Relaxed structures: WTeSe on InSe

In the stack, the two sheets are strained by up to about 3% to share a cell.

The stack (In6Se10Te4W4), relaxed in r2SCAN+rVV10:
24
Lattice="6.8944 0 0 -3.4472 5.9707 0 0 0 26.3443" pbc="T T F"
Se 2.298 0 6.986
Se -1.148 1.99 6.986
Se 2.298 3.981 6.986
In 0 0 8.278
In 3.448 1.991 8.278
In 0 3.98 8.278
In 0 0 11.063
In 3.448 1.991 11.059
In 0.001 3.98 11.062
Se 2.301 0.006 12.35
Se 5.742 1.99 12.358
Se 2.3 3.976 12.355
Se 0.314 2.161 15.88
Se 3.755 2.16 15.877
Se -1.416 5.139 15.888
Se 2.031 5.15 15.884
W 0.309 0.171 17.487
W 3.755 0.171 17.486
W -1.414 3.152 17.487
W 2.034 3.157 17.485
Te 0.311 2.16 19.333
Te 3.757 2.16 19.333
Te -1.414 5.145 19.333
Te 2.034 5.146 19.333
